Relaxed surfaces of SnP2Zn2Te2Be (P-4m2)

Miller indices refer to the conventional cell with roughly a = 4.0 Å, c = 11.5 Å. A slab's termination, or an adsorbate's site, needn't be the most stable one. Unless it was free, the lattice is the bulk crystal's, which may come from another functional.

A (114) slab (6 Be, 12 P, 6 Sn, 12 Te and 12 Zn atoms), relaxed in r2SCAN+rVV10:
48
Lattice="5.733 0 0 0 16.2523 0 0 0 24.6423" pbc="T T F"
Te 4.402 6.151 6.949
Te 4.171 2.165 7.026
P 4.188 14.205 7.012
P 4.243 10.167 7.179
Zn 5.27 16.149 7.622
Be 5.403 4.108 7.659
Zn 5.527 8.316 7.778
Sn 5.434 12.277 7.775
Be 2.933 2.073 9.126
Zn 2.987 14.142 9.073
Te 1.53 4.081 9.151
Zn 3.033 6.244 9.204
Te 1.511 0.068 9.273
P 1.537 8.088 9.286
Sn 2.936 10.174 9.34
P 1.546 12.285 9.46
Te 4.387 2.032 11.146
P 4.381 6.092 11.175
Be 0.087 0.026 11.291
Zn 0.091 4.223 11.35
Zn 0.077 12.138 11.337
Te 4.354 14.309 11.35
Sn 0.092 8.161 11.378
P 4.385 10.244 11.43
P 1.519 4.059 13.212
Zn 2.944 2.166 13.306
Sn 2.959 6.142 13.264
Zn 2.957 10.08 13.292
Te 1.488 16.247 13.293
Be 2.954 14.278 13.351
P 1.515 8.211 13.467
Te 1.52 12.271 13.496
P 4.413 2.019 15.183
Sn 0.07 4.13 15.302
P 4.403 6.216 15.357
Zn 0.167 8.06 15.438
Te 4.378 14.235 15.369
Te 4.396 10.223 15.491
Be 0.066 12.231 15.516
Zn 0.12 0.162 15.569
Sn 2.568 2.027 16.867
Zn 2.66 5.987 16.864
Be 2.537 10.195 16.983
Zn 2.403 14.407 17.021
P 1.377 4.136 17.463
P 1.322 0.099 17.631
Te 1.304 12.138 17.617
Te 1.536 8.153 17.693

A (001) slab (2 Be, 4 P, 2 Sn, 4 Te and 4 Zn atoms), relaxed in r2SCAN+rVV10 with the first 6 atoms held:
16
Lattice="5.733 0 0 0 5.733 0 0 0 25.7981" pbc="T T F"
P 1.433 1.433 11.396
P 4.3 4.3 11.396
Zn 2.867 0 12.609
Zn 0 2.867 12.609
Te 4.3 1.433 14.259
Te 1.433 4.3 14.259
Zn 2.867 0 8.098
P 4.434 1.567 8.287
P 1.299 4.166 8.287
Sn 0 0 9.862
Sn 2.867 2.867 9.862
Be 0 0 15.652
Be 2.867 2.867 15.652
Te 1.67 1.196 17.106
Te 4.063 4.537 17.106
Zn 0 2.867 17.457

A (100) slab (3 Be, 6 P, 3 Sn, 6 Te and 6 Zn atoms), relaxed in r2SCAN+rVV10 with the first 8 atoms held:
24
Lattice="4.0539 0 0 0 11.5181 0 0 0 24.4147" pbc="T T F"
Zn 2.027 2.734 11.194
Te 0 4.384 11.194
Zn 2.027 8.784 11.194
P 0 9.997 11.194
Sn 0 0 13.221
P 2.027 1.521 13.221
Be 0 5.759 13.221
Te 2.027 7.134 13.221
Te 0 4.489 6.982
P 0 10.184 6.988
Zn 2.027 9.188 7.481
Zn 2.027 3.125 7.703
Be 0 5.736 9.082
Te 2.027 7.127 9.117
Sn 0 11.46 9.08
P 2.027 1.451 9.259
P 0 9.965 15.247
Zn 2.027 2.707 15.257
Te 0 4.394 15.276
Zn 2.027 8.723 15.34
Sn 0 0.278 16.929
Be 0 6.189 16.852
P 2.027 1.642 17.441
Te 2.027 7.245 17.56

A (113) slab (10 Be, 20 P, 10 Sn, 20 Te and 20 Zn atoms), relaxed in r2SCAN+rVV10 with the first 30 atoms held:
80
Lattice="5.733 0 0 0 28.7486 0 0 0 25.7647" pbc="T T F"
Te 4.3 2.656 10.911
Te 1.433 17.03 10.911
Zn 0 0.476 11.073
Zn 2.867 14.85 11.073
P 1.433 13.021 11.495
P 4.3 27.395 11.495
Sn 2.867 10.944 11.734
Sn 0 25.319 11.734
P 1.433 8.868 11.972
P 4.3 23.242 11.972
Zn 2.867 7.038 12.395
Zn 0 21.413 12.395
Te 1.433 4.859 12.556
Te 4.3 19.233 12.556
Be 2.867 2.9 12.882
Be 0 17.274 12.882
Te 1.433 0.941 13.208
Te 4.3 15.315 13.208
Zn 0 13.136 13.37
Zn 2.867 27.51 13.37
P 4.3 11.306 13.792
P 1.433 25.68 13.792
Sn 0 9.229 14.031
Sn 2.867 23.604 14.031
P 4.3 7.153 14.269
P 1.433 21.527 14.269
Zn 0 5.323 14.692
Zn 2.867 19.698 14.692
Te 4.3 3.144 14.853
Te 1.433 17.518 14.853
Sn 0.464 28.137 6.852
P 4.151 26.692 7.272
Te 1.563 8.637 7.758
P 2.375 13.259 7.79
Te 4.29 22.654 7.766
Zn 2.795 10.941 8.221
Zn 5.448 24.927 8.157
Te 1.235 4.592 8.378
Te 4.044 18.777 8.38
Be 2.503 6.638 8.723
Be 5.337 20.77 8.76
P 3.966 14.349 9.033
P 1.338 0.337 9.136
Zn 2.372 2.429 9.198
Zn 5.071 16.556 9.184
Sn 0.217 12.747 9.361
Sn 2.926 27.107 9.42
P 4.51 10.642 9.732
P 1.476 25.013 9.686
Zn 0.148 8.779 9.986
Zn 2.945 23.166 10.002
Te 4.338 6.654 10.238
Te 1.446 20.985 10.241
Be 0 4.652 10.516
Be 2.858 19.015 10.508
Be 0 1.148 15.249
Be 2.858 15.533 15.257
Te 1.446 13.564 15.524
Te 4.338 27.894 15.527
Zn 2.945 11.382 15.763
Zn 0.148 25.769 15.779
P 4.51 23.906 16.033
P 1.476 9.535 16.079
Sn 2.926 7.441 16.345
Sn 0.217 21.801 16.403
Zn 2.372 3.37 16.567
P 1.338 5.463 16.628
Zn 5.071 17.992 16.581
P 3.966 20.199 16.732
Be 5.337 13.778 17.004
Be 2.503 27.91 17.042
Te 1.235 1.207 17.387
Te 4.044 15.771 17.385
Zn 2.795 23.607 17.543
Zn 5.448 9.621 17.608
Te 4.29 11.894 17.999
P 2.375 21.289 17.975
Te 1.563 25.912 18.007
P 4.151 7.857 18.493
Sn 0.464 6.412 18.913
